Relaxed surfaces of TlTi4S8 (R-3m)

Miller indices refer to the conventional cell with roughly a = 6.8 Å, c = 23.7 Å. A slab's termination, or an adsorbate's site, needn't be the most stable one. Unless it was free, the lattice is the bulk crystal's, which may come from another functional.

A (0001) slab (32 S, 16 Ti and 4 Tl atoms), relaxed in r2SCAN:
52
Lattice="6.8569 0 0 0 11.8764 0 0 0 30.2991" pbc="T T F"
Tl 0 0.001 7.679
S 1.725 0.996 9.838
S 5.132 0.996 9.838
S 0 3.953 9.836
S 3.428 3.959 9.825
S 1.715 6.927 9.826
S 5.142 6.927 9.826
S 0 9.888 9.838
S 3.428 9.905 9.849
Ti 1.723 4.958 11.227
Ti 5.134 4.958 11.227
Ti 0 7.867 11.232
Ti 3.428 7.903 11.241
Ti 0 1.995 11.257
Ti 3.428 2.031 11.259
Ti 1.723 10.875 11.279
Ti 5.134 10.875 11.279
S 0 0.003 12.664
S 3.428 0.016 12.672
S 1.719 2.975 12.67
S 5.138 2.975 12.67
S 0 5.937 12.663
S 3.428 5.936 12.66
S 1.705 8.893 12.665
S 5.152 8.893 12.665
Tl 3.428 9.886 15.129
Tl 0 3.97 15.171
S 0 1.963 17.627
S 3.428 1.977 17.635
S 1.723 4.963 17.634
S 5.133 4.963 17.634
S 0 7.919 17.639
S 3.428 7.918 17.636
S 1.71 10.88 17.629
S 5.147 10.88 17.629
Ti 1.706 2.98 19.02
Ti 5.151 2.98 19.02
Ti 0 11.825 19.04
Ti 3.428 11.861 19.042
Ti 0 5.953 19.058
Ti 3.428 5.989 19.067
Ti 1.706 8.898 19.072
Ti 5.151 8.898 19.072
S 0 3.951 20.45
S 1.703 0.983 20.461
S 5.153 0.983 20.461
S 3.428 3.968 20.461
S 1.713 6.929 20.473
S 5.143 6.929 20.473
S 0 9.897 20.474
S 3.428 9.903 20.463
Tl 3.428 1.978 22.62

A (01-15) slab (24 S, 12 Ti and 3 Tl atoms), relaxed in r2SCAN with the first 13 atoms held:
39
Lattice="6.8569 0 0 3.4284 12.6009 0 0 0 24.8896" pbc="T T F"
S 1.709 5.589 11.026
S 5.148 5.589 11.026
Ti 3.428 7.241 11.529
Ti 6.857 7.241 11.529
S 5.148 8.894 12.032
S 8.566 8.894 12.032
S 3.428 3.249 12.869
S 6.857 3.26 12.873
Ti 1.714 4.909 13.367
Ti 5.143 4.909 13.367
Tl 3.428 11.21 13.367
S 3.428 6.559 13.861
S 6.857 6.57 13.864
S 5.137 10.41 7.427
S 8.577 10.41 7.427
S 1.728 0.988 8.055
S 5.129 0.988 8.055
Ti 3.428 11.996 8.162
Ti 6.857 11.959 8.174
S 3.428 7.936 9.173
S 6.857 7.932 9.174
Tl 3.428 3.037 9.606
Ti 5.148 9.514 9.702
Ti 8.566 9.514 9.702
S 6.857 11.242 10.335
S 3.428 11.253 10.303
S 1.737 0.925 14.54
S 5.12 0.925 14.54
Ti 3.428 2.614 15.214
Ti 6.857 2.629 15.169
S 1.703 4.235 15.747
S 5.154 4.235 15.747
S 3.428 11.131 16.541
Ti 1.709 0.141 16.691
Ti 5.148 0.141 16.691
Tl 6.857 6.561 16.774
S 6.857 11.179 16.944
S 3.428 1.75 17.44
S 6.857 1.679 17.473

A (01-18) slab (32 S, 16 Ti and 4 Tl atoms), relaxed in r2SCAN with the first 22 atoms held:
52
Lattice="6.8569 0 0 0 17.6518 0 0 0 25.552" pbc="T T F"
Ti 0 5.169 10.81
Ti 3.428 5.169 10.81
Tl 0 13.995 10.81
S 0 0.995 11.296
S 3.428 0.986 11.29
S 1.709 6.681 11.647
S 5.148 6.681 11.647
Ti 1.714 2.506 12.122
Ti 5.143 2.506 12.122
S 1.72 15.982 12.598
S 5.137 15.982 12.598
S 3.428 4.016 12.949
S 0 4.026 12.954
Tl 3.428 8.668 13.434
Ti 0 17.494 13.434
Ti 3.428 17.494 13.434
S 0 13.31 13.914
S 3.428 13.32 13.919
S 1.72 1.354 14.27
S 5.137 1.354 14.27
Ti 1.714 14.831 14.746
Ti 5.143 14.831 14.746
S 1.716 9.197 7.502
S 5.14 9.197 7.502
Tl 3.428 1.809 8.45
Ti 0 10.544 8.592
Ti 3.428 10.577 8.575
S 0 6.364 8.653
S 3.428 6.369 8.654
S 1.701 12.151 8.843
S 5.156 12.151 8.843
Ti 1.707 7.797 9.511
Ti 5.15 7.797 9.511
S 1.706 3.661 9.944
S 5.151 3.661 9.944
S 0 9.336 10.522
S 3.428 9.355 10.482
S 1.691 10.672 15.043
S 5.166 10.672 15.043
S 0 16.327 15.581
S 3.428 16.334 15.573
Tl 0 3.322 15.814
Ti 3.428 12.216 16.031
Ti 0 12.202 16.08
S 3.428 7.902 16.51
S 0 7.87 16.873
S 1.724 13.637 16.899
S 5.133 13.637 16.899
Ti 1.718 9.447 16.975
Ti 5.139 9.447 16.975
S 0 10.863 18.048
S 3.428 10.788 18.061

A (0001) slab (16 S, 8 Ti and 2 Tl atoms), relaxed in r2SCAN with the first 9 atoms held:
26
Lattice="6.8569 0 0 -3.4284 5.9382 0 0 0 27.8176" pbc="T T F"
Tl 3.428 1.979 12.668
S -1.709 2.972 15.15
S 1.709 2.972 15.15
S 0 5.932 15.15
S 0 0 15.159
Ti 1.714 0.99 16.568
Ti 5.143 0.99 16.568
Ti 0 3.959 16.568
Ti 3.428 3.959 16.568
S 0 1.979 7.379
S 3.428 1.979 7.389
S -1.714 4.949 7.379
S 1.714 4.949 7.379
Ti 0 0 8.756
Ti -1.71 2.972 8.776
Ti 1.71 2.972 8.776
Ti 0 5.933 8.776
S 1.707 0.986 10.199
S 5.15 0.986 10.199
S 0 3.959 10.2
S 3.428 3.967 10.199
S 0 1.99 18.009
S 3.428 1.979 17.993
S -1.705 4.943 18.009
S 1.705 4.943 18.009
Tl 0 0 20.111

A (01-12) slab (16 S, 8 Ti and 2 Tl atoms), relaxed in r2SCAN with the first 13 atoms held:
26
Lattice="6.8569 0 0 0 8.7467 0 0 0 23.1268" pbc="T T F"
S 3.428 2.046 9.99
S 0 2.057 9.989
Ti 1.714 0.342 10.235
Ti 5.143 0.342 10.235
S 0 7.384 10.48
S 3.428 7.373 10.482
S 1.72 0.709 12.645
S 5.137 0.709 12.645
Tl 0 3.371 12.883
Ti 0 7.745 12.883
Ti 3.428 7.745 12.883
S 1.72 6.034 13.121
S 5.137 6.034 13.121
S 1.725 3.16 6.945
S 5.132 3.16 6.945
Ti 3.428 1.73 7.729
Ti 0 1.768 7.72
Tl 3.428 5.71 7.745
S 1.706 0.008 7.763
S 5.151 0.008 7.763
S 3.428 8.106 15.233
Ti 1.701 6.327 15.41
Ti 5.156 6.327 15.41
S 0 8.053 15.363
S 0 4.797 15.9
S 3.428 5.144 16.416

A (02-21) slab (32 S, 16 Ti and 4 Tl atoms), relaxed in r2SCAN with the first 21 atoms held:
52
Lattice="6.8569 0 0 -3.4284 15.7241 0 0 0 25.8188" pbc="T T F"
S 1.709 4.902 10.968
S 5.148 4.902 10.968
S 0 12.765 10.959
S 3.428 12.755 10.964
Ti 0 3.37 11.768
Ti 3.428 3.37 11.768
Ti -1.714 11.232 11.768
Ti 1.714 11.232 11.768
S 1.709 1.839 12.568
S 5.148 1.839 12.568
S 0 9.71 12.573
S 3.428 9.7 12.578
Tl 0 14.977 13.241
S 0 4.529 13.904
S 3.428 4.519 13.909
S -1.72 12.39 13.914
S 1.72 12.39 13.914
Ti 1.714 2.997 14.714
Ti 5.143 2.997 14.714
Ti 0 10.859 14.714
Ti 3.428 10.859 14.714
S 0 4.621 7.561
S -1.731 12.734 7.698
S 1.731 12.734 7.698
Tl 3.428 15.159 7.824
S 3.428 5.105 7.896
Ti 1.73 3.853 8.918
Ti 5.127 3.853 8.918
Ti 0 11.712 8.934
Ti 3.428 11.653 8.957
S 3.428 2.23 9.503
S -1.697 10.07 9.549
S 1.697 10.07 9.549
S 0 2.213 9.644
Tl 3.428 7.434 10.109
S -1.725 9.189 15.414
S 1.725 9.189 15.414
S 0 1.36 15.463
S 3.428 1.364 15.493
Tl 0 6.691 16.453
S 1.718 4.033 16.909
S 5.138 4.033 16.909
S 0 11.822 16.928
S 3.428 11.842 16.887
Ti 0 2.359 17.531
Ti -1.724 10.169 17.49
Ti 1.724 10.169 17.49
Ti 3.428 2.354 17.577
S 0 8.99 18.565
S 1.711 1.372 18.739
S 5.146 1.372 18.739
S 3.428 9.151 18.685

A (10-11) slab (16 S, 8 Ti and 2 Tl atoms), relaxed in r2SCAN with the first 9 atoms held:
26
Lattice="6.8569 0 0 -3.4284 8.0468 0 0 0 25.9531" pbc="T T F"
Tl 0 0 11.533
Ti -1.714 4.023 11.533
Ti 1.714 4.023 11.533
S 0 2.894 12.847
S 3.428 2.901 12.839
S -1.709 5.886 13.106
S 1.709 5.886 13.106
Ti 0 4.754 14.411
Ti 3.428 4.754 14.411
S 1.713 3.944 7.2
S 5.144 3.944 7.2
Ti 0 3.51 8.691
Ti 3.428 3.492 8.657
S 1.712 2.204 9.916
S 5.145 2.204 9.916
S 0 5.238 10.211
S 3.428 5.225 10.185
S 1.703 3.457 15.703
S 5.154 3.457 15.703
S 0 6.5 16.088
S 3.428 6.491 16.152
Ti -1.706 5.152 17.25
Ti 1.706 5.152 17.25
Tl 3.428 1.716 17.512
S 3.428 4.445 18.708
S 0 4.701 18.765

A (11-20) slab (32 S, 16 Ti and 4 Tl atoms), relaxed in r2SCAN:
52
Lattice="8.7467 0 0 3.3714 10.5903 0 0 0 28.4248" pbc="T T F"
S 8.925 10.039 7.085
S 8.816 5.696 7.234
Ti 8.962 7.9 7.832
S 4.705 2.306 8.896
Tl 6.254 5.098 8.95
S 1.278 2.979 8.99
Ti 4.605 0.044 9.176
Ti 10.109 5.236 9.247
S 10.761 7.636 9.164
S 7.278 8.198 9.3
Ti 3.019 2.675 10.512
S 3.32 5.076 10.635
S 2.758 0.26 10.692
S 9.575 10.353 10.805
S 8.6 5.529 10.946
Ti 9.089 7.954 11.056
S 4.785 2.458 12.396
Tl 0.129 0.024 12.47
S 1.375 2.909 12.45
Ti 4.447 0.077 12.552
Ti 1.738 5.298 12.57
S 10.869 7.724 12.55
S 7.408 8.233 12.613
Ti 3.119 2.701 14.056
S 2.714 0.282 14.172
S 3.491 5.11 14.184
S 9.55 10.405 14.241
S 8.773 5.578 14.253
Ti 9.178 7.996 14.369
S 1.349 2.937 15.812
Ti 4.426 0.003 15.854
S 4.81 2.429 15.875
Ti 1.76 5.372 15.873
Tl 6.188 5.319 15.955
S 10.844 7.754 16.029
S 7.434 8.204 15.975
Ti 3.03 2.658 17.369
S 2.54 0.234 17.479
S 3.516 5.058 17.62
S 8.817 5.556 17.733
S 9.379 10.371 17.79
Ti 9.078 7.97 17.913
S 1.219 2.903 19.124
Ti 1.918 5.339 19.249
Ti 7.421 10.531 19.178
S 4.702 2.341 19.261
S 7.337 8.274 19.435
S 10.764 7.601 19.529
Tl 3.566 10.393 19.475
Ti 2.903 2.605 20.593
S 2.757 0.401 21.191
S 2.866 4.743 21.34
